Relaxed structures from a DFT study of the etch step (*Si)GeH2(OH) + H2O(g) → *SiH + GeH2(OH)2(g) (H2O breaking the last Ge-Si back bond) on Si(111), with one H on each top Si atom

They can include metastable forms, forms that only their symmetry keeps from distorting, and reference structures, such as a clean host or a free molecule. Many lattices were held, and may come from another functional. Learned potentials proposed many of the starting structures, and made any amorphous part.

A slab (1 Ge, 20 H, 1 O and 54 Si atoms), relaxed in r2SCAN+rVV10 with the first 27 atoms held:
76
Lattice="11.531 0 0 -5.7655 9.9861 0 0 0 25" pbc="T T F"
H 1.922 1.11 6
H 5.765 1.11 6
H 9.609 1.11 6
H 0 4.438 6
H 3.844 4.438 6
H 7.687 4.438 6
H -1.922 7.767 6
H 1.922 7.767 6
H 5.766 7.767 6
Si 1.922 1.11 7.496
Si 5.765 1.11 7.496
Si 9.609 1.11 7.496
Si 0 4.438 7.496
Si 3.844 4.438 7.496
Si 7.687 4.438 7.496
Si -1.922 7.767 7.496
Si 1.922 7.767 7.496
Si 5.766 7.767 7.496
Si 0 0 8.28
Si 3.844 0 8.28
Si 7.687 0 8.28
Si -1.922 3.329 8.28
Si 1.922 3.329 8.28
Si 5.766 3.329 8.28
Si -3.844 6.657 8.28
Si 0 6.657 8.28
Si 3.844 6.657 8.28
Si 0 0 10.628
Si 3.845 0.001 10.627
Si 7.689 0.002 10.628
Si 1.924 3.326 10.63
Si 5.767 3.329 10.629
Si 9.609 3.326 10.628
Si -3.841 6.659 10.626
Si 0.001 6.656 10.623
Si 3.847 6.658 10.629
Si 0.001 2.218 11.415
Si 3.847 2.218 11.42
Si 7.687 2.219 11.421
Si -1.919 5.547 11.407
Si 1.923 5.547 11.408
Si 5.77 5.549 11.415
Si -3.842 8.877 11.411
Si 0.002 8.874 11.404
Si 3.845 8.877 11.414
Si 0 8.877 13.749
Si 0.001 2.216 13.766
Si 3.851 2.212 13.774
Si 7.684 2.22 13.774
Si -1.923 5.547 13.753
Si 1.919 5.548 13.757
Si 5.774 5.548 13.766
Si -3.841 8.876 13.761
Si 3.845 8.877 13.766
Si 1.923 1.107 14.529
Si 5.771 1.097 14.538
Si 9.608 1.11 14.529
Si -0.002 4.437 14.52
Si 3.844 4.441 14.512
Si 7.696 4.439 14.535
Si -1.917 7.764 14.516
Si 1.92 7.768 14.518
Si 5.769 7.768 14.524
H 1.919 1.1 16.024
H 5.774 1.054 16.027
H 9.611 1.108 16.024
H -0.006 4.444 16.015
H 7.721 4.458 16.026
H -1.913 7.764 16.011
H 1.913 7.767 16.014
H 5.776 7.776 16.019
Ge 3.864 4.467 16.888
O 5.305 3.464 17.296
H 2.627 3.828 17.543
H 4.064 5.869 17.489
H 5.518 3.503 18.234

A slab (1 Ge, 20 H, 1 O and 54 Si atoms), relaxed in r2SCAN+rVV10 with the first 27 atoms held:
76
Lattice="11.531 0 0 -5.7655 9.9861 0 0 0 25" pbc="T T F"
H 1.922 1.11 6
H 5.765 1.11 6
H 9.609 1.11 6
H 0 4.438 6
H 3.844 4.438 6
H 7.687 4.438 6
H -1.922 7.767 6
H 1.922 7.767 6
H 5.766 7.767 6
Si 1.922 1.11 7.496
Si 5.765 1.11 7.496
Si 9.609 1.11 7.496
Si 0 4.438 7.496
Si 3.844 4.438 7.496
Si 7.687 4.438 7.496
Si -1.922 7.767 7.496
Si 1.922 7.767 7.496
Si 5.766 7.767 7.496
Si 0 0 8.28
Si 3.844 0 8.28
Si 7.687 0 8.28
Si -1.922 3.329 8.28
Si 1.922 3.329 8.28
Si 5.766 3.329 8.28
Si -3.844 6.657 8.28
Si 0 6.657 8.28
Si 3.844 6.657 8.28
Si -1.921 3.327 10.628
Si 1.921 3.33 10.629
Si 5.768 3.33 10.629
Si -3.844 6.657 10.627
Si 0 6.656 10.626
Si 3.843 6.657 10.63
Si -1.922 9.984 10.623
Si 1.924 9.984 10.628
Si 5.763 9.985 10.628
Si 0.001 2.217 11.415
Si 3.845 2.216 11.404
Si 7.689 2.217 11.414
Si -1.922 5.547 11.412
Si 1.921 5.549 11.418
Si 5.767 5.55 11.418
Si -3.843 8.876 11.408
Si 0 8.876 11.407
Si 3.845 8.874 11.422
Si 0 2.216 13.766
Si 3.843 2.206 13.751
Si 7.689 2.217 13.764
Si -1.921 5.547 13.761
Si 1.919 5.551 13.771
Si 5.767 5.55 13.772
Si -3.847 8.869 13.754
Si 0.003 8.869 13.752
Si 3.843 8.871 13.776
Si 1.922 1.1 14.518
Si 5.767 1.101 14.516
Si 9.61 1.106 14.529
Si -0.001 4.435 14.526
Si 3.843 4.424 14.508
Si 7.69 4.436 14.526
Si -1.922 7.767 14.517
Si 1.918 7.768 14.54
Si 5.768 7.768 14.541
H 1.929 1.097 16.014
H 5.761 1.097 16.012
H 9.61 1.114 16.024
H -0.01 4.436 16.022
H 7.7 4.436 16.021
H -1.921 7.77 16.012
H 1.887 7.784 16.03
H 5.799 7.782 16.032
Ge 3.84 4.384 16.882
O 3.814 6.134 17.309
H 2.603 3.71 17.5
H 5.097 3.749 17.5
H 3.845 6.274 18.261

A slab (1 Ge, 20 H, 1 O and 54 Si atoms), relaxed in r2SCAN+rVV10 with the first 27 atoms held:
76
Lattice="11.531 0 0 -5.7655 9.9861 0 0 0 25" pbc="T T F"
H 1.922 1.11 6
H 5.765 1.11 6
H 9.609 1.11 6
H 0 4.438 6
H 3.844 4.438 6
H 7.687 4.438 6
H -1.922 7.767 6
H 1.922 7.767 6
H 5.766 7.767 6
Si 1.922 1.11 7.496
Si 5.765 1.11 7.496
Si 9.609 1.11 7.496
Si 0 4.438 7.496
Si 3.844 4.438 7.496
Si 7.687 4.438 7.496
Si -1.922 7.767 7.496
Si 1.922 7.767 7.496
Si 5.766 7.767 7.496
Si 0 0 8.28
Si 3.844 0 8.28
Si 7.687 0 8.28
Si -1.922 3.329 8.28
Si 1.922 3.329 8.28
Si 5.766 3.329 8.28
Si -3.844 6.657 8.28
Si 0 6.657 8.28
Si 3.844 6.657 8.28
Si 0 0 10.627
Si 3.844 0.001 10.629
Si 7.688 0 10.628
Si -1.922 3.329 10.627
Si 1.924 3.329 10.629
Si 5.766 3.327 10.629
Si -3.841 6.658 10.626
Si -0.001 6.659 10.626
Si 3.845 6.657 10.627
Si 0 2.219 11.409
Si 3.844 2.218 11.421
Si 7.689 2.218 11.414
Si -1.919 5.548 11.414
Si 1.921 5.55 11.408
Si 5.77 5.548 11.408
Si -3.843 8.876 11.412
Si 0.001 8.877 11.414
Si 3.845 8.876 11.413
Si -0.004 2.22 13.757
Si 3.853 2.22 13.776
Si 7.687 2.217 13.763
Si -1.92 5.548 13.765
Si 1.925 5.549 13.755
Si 5.77 5.546 13.756
Si -3.841 8.871 13.763
Si 0.002 8.879 13.763
Si 3.845 8.876 13.763
Si 1.919 1.108 14.51
Si 5.773 1.106 14.54
Si 9.61 1.108 14.525
Si 0.005 4.437 14.521
Si 3.846 4.446 14.522
Si 7.69 4.436 14.526
Si -1.917 7.767 14.527
Si 1.924 7.766 14.523
Si 5.766 7.763 14.523
H 1.883 1.091 16.009
H 5.784 1.101 16.032
H 9.615 1.11 16.02
H 0.011 4.429 16.018
H 7.692 4.435 16.02
H -1.919 7.767 16.022
H 1.927 7.764 16.018
H 5.763 7.759 16.019
Ge 3.855 4.438 16.919
H 2.986 2.296 17.203
O 3.768 2.754 17.531
H 5.17 4.942 17.509
H 2.677 5.245 17.489

A slab (1 Ge, 20 H, 1 O and 54 Si atoms), relaxed in r2SCAN+rVV10 with the first 27 atoms held:
76
Lattice="11.531 0 0 -5.7655 9.9861 0 0 0 25" pbc="T T F"
H 1.922 1.11 6
H 5.765 1.11 6
H 9.609 1.11 6
H 0 4.438 6
H 3.844 4.438 6
H 7.687 4.438 6
H -1.922 7.767 6
H 1.922 7.767 6
H 5.766 7.767 6
Si 1.922 1.11 7.496
Si 5.765 1.11 7.496
Si 9.609 1.11 7.496
Si 0 4.438 7.496
Si 3.844 4.438 7.496
Si 7.687 4.438 7.496
Si -1.922 7.767 7.496
Si 1.922 7.767 7.496
Si 5.766 7.767 7.496
Si 0 0 8.28
Si 3.844 0 8.28
Si 7.687 0 8.28
Si -1.922 3.329 8.28
Si 1.922 3.329 8.28
Si 5.766 3.329 8.28
Si -3.844 6.657 8.28
Si 0 6.657 8.28
Si 3.844 6.657 8.28
Si 0 0 10.627
Si 7.687 -0.001 10.628
Si -1.922 3.328 10.628
Si 1.921 3.328 10.629
Si 5.765 3.327 10.627
Si -3.843 6.658 10.626
Si 0 6.655 10.628
Si 3.843 6.655 10.629
Si -1.923 9.984 10.627
Si 0 2.218 11.414
Si 3.843 2.216 11.41
Si 7.688 2.218 11.412
Si -1.923 5.547 11.412
Si 1.921 5.546 11.419
Si 5.768 5.547 11.409
Si -3.845 8.876 11.414
Si -0.001 8.875 11.413
Si 3.844 8.875 11.41
Si -0.003 2.22 13.763
Si 3.841 2.217 13.758
Si 7.687 2.218 13.762
Si -1.922 5.545 13.761
Si 1.918 5.537 13.773
Si 5.765 5.546 13.757
Si -3.845 8.877 13.765
Si -0.007 8.876 13.764
Si 3.846 8.878 13.759
Si 1.919 1.11 14.527
Si 5.764 1.11 14.523
Si 9.608 1.109 14.525
Si -0.008 4.433 14.538
Si 3.848 4.433 14.527
Si 7.686 4.437 14.523
Si -1.926 7.762 14.526
Si 1.922 7.767 14.511
Si 5.764 7.764 14.523
H 1.919 1.11 16.021
H 5.764 1.113 16.018
H 9.608 1.107 16.02
H -0.022 4.428 16.029
H 7.684 4.434 16.018
H -1.926 7.762 16.021
H 1.927 7.796 16.011
H 5.756 7.765 16.019
Ge 3.826 4.448 16.925
H 2.27 6.16 17.178
H 3.708 3.048 17.526
H 5.059 5.168 17.497
O 2.341 5.26 17.516

A slab (1 Ge, 20 H, 1 O and 54 Si atoms), relaxed in r2SCAN+rVV10 with the first 27 atoms held:
76
Lattice="11.531 0 0 -5.7655 9.9861 0 0 0 27.5" pbc="T T F"
H 1.922 1.11 6
H 5.765 1.11 6
H 9.609 1.11 6
H 0 4.438 6
H 3.844 4.438 6
H 7.687 4.438 6
H -1.922 7.767 6
H 1.922 7.767 6
H 5.766 7.767 6
Si 1.922 1.11 7.496
Si 5.765 1.11 7.496
Si 9.609 1.11 7.496
Si 0 4.438 7.496
Si 3.844 4.438 7.496
Si 7.687 4.438 7.496
Si -1.922 7.767 7.496
Si 1.922 7.767 7.496
Si 5.766 7.767 7.496
Si 0 0 8.28
Si 3.844 0 8.28
Si 7.687 0 8.28
Si -1.922 3.329 8.28
Si 1.922 3.329 8.28
Si 5.766 3.329 8.28
Si -3.844 6.657 8.28
Si 0 6.657 8.28
Si 3.844 6.657 8.28
Si 0.002 0.001 10.626
Si 7.688 0 10.628
Si -1.921 3.328 10.627
Si 1.923 3.329 10.629
Si 5.767 3.328 10.627
Si -3.841 6.658 10.626
Si 0.001 6.656 10.629
Si 3.844 6.656 10.628
Si -1.922 9.985 10.627
Si 0.001 2.219 11.413
Si 3.845 2.217 11.41
Si 7.689 2.218 11.413
Si -1.921 5.546 11.413
Si 1.923 5.547 11.42
Si 5.77 5.548 11.407
Si -3.843 8.875 11.414
Si 0.001 8.876 11.412
Si 3.846 8.876 11.409
Si 0.001 2.22 13.762
Si 3.844 2.218 13.759
Si 7.689 2.218 13.763
Si -1.92 5.544 13.762
Si 1.921 5.539 13.775
Si 5.768 5.546 13.754
Si -3.841 8.876 13.765
Si -0.004 8.877 13.763
Si 3.849 8.878 13.758
Si 1.922 1.11 14.525
Si 5.767 1.11 14.524
Si 9.612 1.109 14.524
Si -0.004 4.433 14.538
Si 3.854 4.435 14.524
Si 7.689 4.436 14.523
Si -1.921 7.761 14.526
Si 1.925 7.769 14.511
Si 5.767 7.763 14.522
H 1.921 1.11 16.02
H 5.768 1.112 16.02
H 9.611 1.105 16.019
H -0.016 4.427 16.03
H 7.685 4.434 16.019
H -1.918 7.762 16.022
H 1.93 7.802 16.011
H 5.759 7.764 16.018
Ge 3.848 4.46 16.92
H 2.311 6.189 17.191
H 3.728 3.065 17.53
H 5.087 5.177 17.482
O 2.373 5.285 17.52

A slab (1 Ge, 22 H, 2 O and 54 Si atoms), relaxed in r2SCAN+rVV10 with the first 27 atoms held:
79
Lattice="11.531 0 0 -5.7655 9.9861 0 0 0 27.5" pbc="T T F"
H 1.922 1.11 6
H 5.765 1.11 6
H 9.609 1.11 6
H 0 4.438 6
H 3.844 4.438 6
H 7.687 4.438 6
H -1.922 7.767 6
H 1.922 7.767 6
H 5.766 7.767 6
Si 1.922 1.11 7.496
Si 5.765 1.11 7.496
Si 9.609 1.11 7.496
Si 0 4.438 7.496
Si 3.844 4.438 7.496
Si 7.687 4.438 7.496
Si -1.922 7.767 7.496
Si 1.922 7.767 7.496
Si 5.766 7.767 7.496
Si 0 0 8.28
Si 3.844 0 8.28
Si 7.687 0 8.28
Si -1.922 3.329 8.28
Si 1.922 3.329 8.28
Si 5.766 3.329 8.28
Si -3.844 6.657 8.28
Si 0 6.657 8.28
Si 3.844 6.657 8.28
Si 0.002 0 10.624
Si 3.846 0 10.627
Si 7.688 0 10.628
Si -1.921 3.327 10.628
Si 1.923 3.33 10.631
Si 5.765 3.328 10.629
Si -3.843 6.66 10.624
Si 0.003 6.656 10.627
Si 3.84 6.656 10.629
Si 0.002 2.217 11.412
Si 3.844 2.217 11.417
Si 7.687 2.219 11.416
Si -1.922 5.549 11.405
Si 1.921 5.546 11.428
Si 5.767 5.549 11.406
Si -3.841 8.878 11.411
Si 0.002 8.875 11.412
Si 3.847 8.876 11.407
Si 0.002 2.218 13.762
Si 3.847 2.213 13.77
Si 7.688 2.218 13.768
Si -1.922 5.549 13.751
Si 1.912 5.556 13.787
Si 5.77 5.554 13.755
Si -3.837 8.879 13.76
Si 0.008 8.872 13.762
Si 3.844 8.876 13.753
Si 1.922 1.11 14.531
Si 5.771 1.101 14.529
Si 9.613 1.105 14.519
Si -0.012 4.432 14.528
Si 3.847 4.44 14.511
Si 7.69 4.441 14.519
Si -1.916 7.765 14.521
Si 1.931 7.777 14.543
Si 5.769 7.773 14.517
H 1.924 1.103 16.026
H 5.783 1.079 16.024
H 9.606 1.096 16.014
H -0.066 4.41 16.017
H 7.691 4.456 16.016
H -1.92 7.76 16.017
H 1.941 7.799 16.033
H 5.771 7.774 16.013
Ge 3.937 4.465 16.887
H 4.923 3.441 17.468
O 2.285 3.976 17.467
H 4.215 5.848 17.488
H 1.205 5.469 17.796
H -0.16 6.162 17.792
O 0.775 6.333 17.929
H 2.348 3.388 18.226

A slab (1 Ge, 22 H, 2 O and 54 Si atoms), relaxed in r2SCAN+rVV10 with the first 27 atoms held:
79
Lattice="11.531 0 0 -5.7655 9.9861 0 0 0 27.5" pbc="T T F"
H 1.922 1.11 6
H 5.765 1.11 6
H 9.609 1.11 6
H 0 4.438 6
H 3.844 4.438 6
H 7.687 4.438 6
H -1.922 7.767 6
H 1.922 7.767 6
H 5.766 7.767 6
Si 1.922 1.11 7.496
Si 5.765 1.11 7.496
Si 9.609 1.11 7.496
Si 0 4.438 7.496
Si 3.844 4.438 7.496
Si 7.687 4.438 7.496
Si -1.922 7.767 7.496
Si 1.922 7.767 7.496
Si 5.766 7.767 7.496
Si 0 0 8.28
Si 3.844 0 8.28
Si 7.687 0 8.28
Si -1.922 3.329 8.28
Si 1.922 3.329 8.28
Si 5.766 3.329 8.28
Si -3.844 6.657 8.28
Si 0 6.657 8.28
Si 3.844 6.657 8.28
Si 0 0 10.627
Si 3.844 0 10.626
Si 7.687 0 10.628
Si -1.922 3.328 10.628
Si 1.922 3.329 10.627
Si 5.766 3.33 10.629
Si 0 6.658 10.626
Si 3.844 6.656 10.628
Si 7.686 6.657 10.628
Si 0.002 2.218 11.413
Si 3.845 2.218 11.41
Si 7.687 2.219 11.415
Si -1.921 5.548 11.411
Si 1.921 5.549 11.411
Si 5.766 5.548 11.419
Si -3.843 8.877 11.411
Si 0 8.877 11.413
Si 3.844 8.876 11.411
Si 0.002 2.219 13.764
Si 3.846 2.216 13.758
Si 7.689 2.217 13.766
Si -1.92 5.546 13.76
Si 1.921 5.55 13.759
Si 5.766 5.548 13.773
Si -3.841 8.876 13.76
Si 0.003 8.875 13.763
Si 3.842 8.875 13.76
Si 1.925 1.108 14.522
Si 5.767 1.107 14.524
Si 9.612 1.107 14.523
Si 0.002 4.438 14.523
Si 3.839 4.435 14.512
Si 7.692 4.436 14.525
Si -1.92 7.765 14.522
Si 1.924 7.766 14.528
Si 5.766 7.772 14.523
H 1.93 1.111 16.018
H 5.766 1.107 16.02
H 9.615 1.103 16.019
H 0.003 4.44 16.019
H 3.808 4.429 16.005
H 7.706 4.433 16.021
H -1.922 7.765 16.018
H 1.926 7.763 16.022
H 5.764 7.788 16.017
H 5.819 5.838 17.687
H 5.384 3.302 17.972
Ge 5.194 4.717 18.508
O 3.48 5.188 18.614
H 2.956 4.535 19.089
O 5.868 4.631 20.152
H 5.754 5.462 20.625

A slab (1 Ge, 22 H, 2 O and 54 Si atoms), relaxed in r2SCAN+rVV10 with the first 27 atoms held:
79
Lattice="11.531 0 0 -5.7655 9.9861 0 0 0 27.5" pbc="T T F"
H 1.922 1.11 6
H 5.765 1.11 6
H 9.609 1.11 6
H 0 4.438 6
H 3.844 4.438 6
H 7.687 4.438 6
H -1.922 7.767 6
H 1.922 7.767 6
H 5.766 7.767 6
Si 1.922 1.11 7.496
Si 5.765 1.11 7.496
Si 9.609 1.11 7.496
Si 0 4.438 7.496
Si 3.844 4.438 7.496
Si 7.687 4.438 7.496
Si -1.922 7.767 7.496
Si 1.922 7.767 7.496
Si 5.766 7.767 7.496
Si 0 0 8.28
Si 3.844 0 8.28
Si 7.687 0 8.28
Si -1.922 3.329 8.28
Si 1.922 3.329 8.28
Si 5.766 3.329 8.28
Si -3.844 6.657 8.28
Si 0 6.657 8.28
Si 3.844 6.657 8.28
Si 0.003 0 10.626
Si 7.686 0.001 10.625
Si -1.922 3.329 10.628
Si 1.922 3.327 10.628
Si 5.767 3.333 10.63
Si -3.844 6.657 10.629
Si -0.002 6.657 10.628
Si 3.847 6.656 10.629
Si -1.92 9.984 10.627
Si 0 2.218 11.414
Si 3.846 2.217 11.409
Si 7.688 2.218 11.412
Si -1.923 5.547 11.418
Si 1.922 5.548 11.408
Si 5.768 5.55 11.427
Si -3.84 8.877 11.412
Si 0.003 8.875 11.416
Si 3.843 8.878 11.402
Si 3.85 8.878 13.747
Si 0.001 2.218 13.766
Si 3.846 2.211 13.758
Si 7.689 2.222 13.76
Si -1.926 5.547 13.769
Si 1.921 5.541 13.759
Si 5.778 5.554 13.785
Si -3.838 8.876 13.761
Si -0.005 8.871 13.768
Si 1.924 1.106 14.525
Si 5.773 1.106 14.523
Si 9.608 1.106 14.519
Si -0.003 4.437 14.526
Si 3.849 4.434 14.514
Si 7.694 4.431 14.547
Si -1.924 7.763 14.538
Si 1.931 7.765 14.509
Si 5.768 7.782 14.527
H 1.93 1.104 16.021
H 5.771 1.106 16.019
H 9.607 1.096 16.015
H -0.004 4.439 16.021
H 7.701 4.413 16.038
H -1.921 7.769 16.031
H 1.946 7.759 16.011
H 5.752 7.845 16.014
Ge 3.818 4.386 16.9
H 3.626 6.71 17.202
H 4.929 3.539 17.518
H 2.456 3.964 17.47
O 4.197 6.026 17.57
H 6.016 6.353 17.766
O 6.989 6.417 17.776
H 7.229 6.33 18.703

A slab (1 Ge, 22 H, 2 O and 54 Si atoms), relaxed in r2SCAN+rVV10 with the first 27 atoms held:
79
Lattice="11.531 0 0 -5.7655 9.9861 0 0 0 27.5" pbc="T T F"
H 1.922 1.11 6
H 5.765 1.11 6
H 9.609 1.11 6
H 0 4.438 6
H 3.844 4.438 6
H 7.687 4.438 6
H -1.922 7.767 6
H 1.922 7.767 6
H 5.766 7.767 6
Si 1.922 1.11 7.496
Si 5.765 1.11 7.496
Si 9.609 1.11 7.496
Si 0 4.438 7.496
Si 3.844 4.438 7.496
Si 7.687 4.438 7.496
Si -1.922 7.767 7.496
Si 1.922 7.767 7.496
Si 5.766 7.767 7.496
Si 0 0 8.28
Si 3.844 0 8.28
Si 7.687 0 8.28
Si -1.922 3.329 8.28
Si 1.922 3.329 8.28
Si 5.766 3.329 8.28
Si -3.844 6.657 8.28
Si 0 6.657 8.28
Si 3.844 6.657 8.28
Si 0.003 0 10.624
Si 7.686 0.001 10.627
Si -1.922 3.33 10.628
Si 1.922 3.333 10.629
Si 5.767 3.328 10.628
Si -3.841 6.656 10.628
Si 0.001 6.658 10.63
Si 3.841 6.656 10.629
Si -1.923 9.984 10.627
Si 0.001 2.218 11.409
Si 3.843 2.217 11.407
Si 7.689 2.219 11.415
Si -1.92 5.547 11.418
Si 1.921 5.55 11.428
Si 5.767 5.548 11.409
Si -3.843 8.874 11.415
Si -0.001 8.878 11.414
Si 3.847 8.878 11.402
Si 3.841 8.88 13.747
Si 0.001 2.223 13.756
Si 3.843 2.212 13.756
Si 7.689 2.219 13.767
Si -1.915 5.547 13.77
Si 5.769 5.543 13.759
Si 1.914 5.553 13.786
Si -3.836 8.873 13.768
Si -0.002 8.877 13.763
Si 1.918 1.108 14.522
Si 5.767 1.108 14.524
Si 9.615 1.108 14.52
Si -0.002 4.43 14.545
Si 3.845 4.433 14.515
Si 7.694 4.438 14.527
Si -1.916 7.764 14.538
Si 1.925 7.782 14.527
Si 5.761 7.767 14.51
H 1.918 1.111 16.017
H 5.759 1.113 16.02
H 9.618 1.099 16.015
H -0.01 4.404 16.035
H 7.691 4.439 16.022
H -1.916 7.767 16.031
H 1.942 7.844 16.015
H 5.745 7.76 16.012
Ge 3.878 4.377 16.901
H 4.038 6.703 17.212
H 2.781 3.51 17.515
H 5.249 3.978 17.466
O 3.47 6.012 17.571
H 1.641 6.315 17.755
O 0.667 6.361 17.76
H 0.429 6.386 18.691

A slab (1 Ge, 22 H, 2 O and 54 Si atoms), relaxed in r2SCAN+rVV10 with the first 27 atoms held:
79
Lattice="11.531 0 0 -5.7655 9.9861 0 0 0 27.5" pbc="T T F"
H 1.922 1.11 6
H 5.765 1.11 6
H 9.609 1.11 6
H 0 4.438 6
H 3.844 4.438 6
H 7.687 4.438 6
H -1.922 7.767 6
H 1.922 7.767 6
H 5.766 7.767 6
Si 1.922 1.11 7.496
Si 5.765 1.11 7.496
Si 9.609 1.11 7.496
Si 0 4.438 7.496
Si 3.844 4.438 7.496
Si 7.687 4.438 7.496
Si -1.922 7.767 7.496
Si 1.922 7.767 7.496
Si 5.766 7.767 7.496
Si 0 0 8.28
Si 3.844 0 8.28
Si 7.687 0 8.28
Si -1.922 3.329 8.28
Si 1.922 3.329 8.28
Si 5.766 3.329 8.28
Si -3.844 6.657 8.28
Si 0 6.657 8.28
Si 3.844 6.657 8.28
Si 3.843 0.009 10.623
Si -1.922 3.331 10.624
Si 1.927 3.329 10.633
Si 5.762 3.332 10.634
Si 0.002 6.65 10.626
Si 3.845 6.657 10.632
Si 7.685 6.653 10.626
Si 1.928 9.984 10.627
Si 5.761 9.985 10.626
Si -0.001 2.22 11.404
Si 3.846 2.22 11.443
Si 7.689 2.22 11.404
Si -1.923 5.548 11.414
Si 1.926 5.547 11.424
Si 5.765 5.549 11.431
Si -3.84 8.876 11.388
Si -0.002 8.875 11.383
Si 3.846 8.872 11.43
Si 7.698 2.226 13.75
Si -3.85 8.865 13.725
Si -0.003 8.868 13.72
Si -0.01 2.223 13.75
Si 3.842 2.22 13.812
Si -1.924 5.547 13.765
Si 1.933 5.538 13.78
Si 5.753 5.547 13.788
Si 3.853 8.87 13.79
Si 1.9 1.089 14.497
Si 5.789 1.092 14.493
Si 9.609 1.11 14.525
Si -0.001 4.437 14.525
Si 7.685 4.438 14.53
Si -1.924 7.775 14.503
Si 1.907 7.771 14.51
Si 5.783 7.769 14.548
Si 3.845 4.433 14.593
H 1.809 1.038 15.991
H 5.884 1.033 15.989
H 9.609 1.132 16.02
H -0.013 4.425 16.021
H 7.706 4.42 16.025
H -1.918 7.801 16
H 1.798 7.828 16.002
H 5.876 7.829 16.031
Ge 3.861 4.727 16.978
O 3.958 6.528 17.139
H 3.082 6.924 17.192
H 4.599 1.393 17.266
H 3.079 1.379 17.382
O 3.856 1.896 17.622
H 2.581 4.289 17.689
H 5.148 4.277 17.655

A slab (1 Ge, 22 H, 2 O and 54 Si atoms), relaxed in r2SCAN+rVV10 with the first 27 atoms held:
79
Lattice="11.531 0 0 -5.7655 9.9861 0 0 0 27.5" pbc="T T F"
H 1.922 1.11 6
H 5.765 1.11 6
H 9.609 1.11 6
H 0 4.438 6
H 3.844 4.438 6
H 7.687 4.438 6
H -1.922 7.767 6
H 1.922 7.767 6
H 5.766 7.767 6
Si 1.922 1.11 7.496
Si 5.765 1.11 7.496
Si 9.609 1.11 7.496
Si 0 4.438 7.496
Si 3.844 4.438 7.496
Si 7.687 4.438 7.496
Si -1.922 7.767 7.496
Si 1.922 7.767 7.496
Si 5.766 7.767 7.496
Si 0 0 8.28
Si 3.844 0 8.28
Si 7.687 0 8.28
Si -1.922 3.329 8.28
Si 1.922 3.329 8.28
Si 5.766 3.329 8.28
Si -3.844 6.657 8.28
Si 0 6.657 8.28
Si 3.844 6.657 8.28
Si 7.687 -0.001 10.628
Si -1.923 3.33 10.627
Si 1.922 3.331 10.629
Si 5.767 3.329 10.628
Si -3.842 6.659 10.626
Si 0 6.657 10.629
Si 3.84 6.656 10.629
Si -5.764 9.984 10.624
Si -1.919 9.984 10.628
Si 0.001 2.216 11.403
Si 3.845 2.218 11.41
Si 7.688 2.218 11.416
Si -1.923 5.549 11.414
Si 1.92 5.547 11.426
Si 5.767 5.55 11.408
Si -3.841 8.878 11.415
Si 0.002 8.875 11.418
Si 3.846 8.876 11.409
Si -0.004 2.22 13.748
Si 3.851 2.217 13.76
Si 7.688 2.218 13.768
Si -1.923 5.549 13.763
Si 1.913 5.552 13.783
Si 5.772 5.551 13.756
Si -3.835 8.872 13.768
Si 0.005 8.87 13.77
Si 3.841 8.874 13.757
Si 1.92 1.113 14.511
Si 5.77 1.102 14.529
Si 9.613 1.105 14.52
Si -0.011 4.429 14.527
Si 3.848 4.44 14.513
Si 7.69 4.438 14.526
Si -1.915 7.763 14.538
Si 1.928 7.771 14.545
Si 5.766 7.771 14.521
H 1.918 1.13 16.013
H 5.768 1.1 16.024
H 9.622 1.106 16.015
H -0.054 4.388 16.016
H 7.681 4.442 16.021
H -1.918 7.761 16.03
H 1.942 7.787 16.035
H 5.767 7.77 16.017
Ge 3.908 4.451 16.899
H 1.962 3.162 17.206
H 4.943 3.473 17.473
H 4.104 5.839 17.504
O 2.292 3.989 17.576
H 1.119 5.421 17.776
O 0.593 6.241 17.781
H 0.405 6.404 18.71

A slab (1 Ge, 20 H, 1 O and 54 Si atoms), relaxed in r2SCAN+rVV10 with the first 27 atoms held:
76
Lattice="11.531 0 0 -5.7655 9.9861 0 0 0 27.5" pbc="T T F"
H 1.922 1.11 6
H 5.765 1.11 6
H 9.609 1.11 6
H 0 4.438 6
H 3.844 4.438 6
H 7.687 4.438 6
H -1.922 7.767 6
H 1.922 7.767 6
H 5.766 7.767 6
Si 1.922 1.11 7.496
Si 5.765 1.11 7.496
Si 9.609 1.11 7.496
Si 0 4.438 7.496
Si 3.844 4.438 7.496
Si 7.687 4.438 7.496
Si -1.922 7.767 7.496
Si 1.922 7.767 7.496
Si 5.766 7.767 7.496
Si 0 0 8.28
Si 3.844 0 8.28
Si 7.687 0 8.28
Si -1.922 3.329 8.28
Si 1.922 3.329 8.28
Si 5.766 3.329 8.28
Si -3.844 6.657 8.28
Si 0 6.657 8.28
Si 3.844 6.657 8.28
Si 0 0 10.628
Si 3.844 0 10.627
Si 7.688 0 10.628
Si -1.921 3.327 10.629
Si 1.923 3.327 10.629
Si 5.765 3.327 10.629
Si -3.843 6.657 10.625
Si 0 6.658 10.627
Si 3.844 6.658 10.628
Si 0.002 2.218 11.418
Si 3.844 2.216 11.419
Si 7.688 2.219 11.416
Si -1.922 5.547 11.409
Si 1.921 5.547 11.411
Si 5.768 5.548 11.408
Si -3.843 8.875 11.409
Si 0.001 8.877 11.413
Si 3.845 8.876 11.414
Si 0.006 2.212 13.772
Si 3.843 2.217 13.771
Si 7.688 2.218 13.767
Si 1.929 5.549 13.762
Si -1.925 5.551 13.759
Si 5.769 5.551 13.756
Si -3.841 8.879 13.757
Si 0 8.877 13.763
Si 3.846 8.877 13.766
Si 1.926 1.103 14.542
Si 5.767 1.108 14.531
Si 9.61 1.109 14.529
Si -0.001 4.439 14.511
Si 3.853 4.44 14.523
Si 7.688 4.438 14.524
Si -1.922 7.768 14.523
Si 1.923 7.768 14.525
Si 5.771 7.769 14.523
H 1.923 1.079 16.033
H 5.773 1.1 16.025
H 9.61 1.107 16.025
H 7.689 4.444 16.02
H -0.03 4.459 16.011
H -1.923 7.766 16.018
H 1.918 7.767 16.021
H 5.776 7.767 16.018
Ge 3.822 4.443 16.91
H 1.562 3.961 17.186
O 2.379 3.537 17.473
H 4.981 3.66 17.523
H 3.784 5.868 17.484
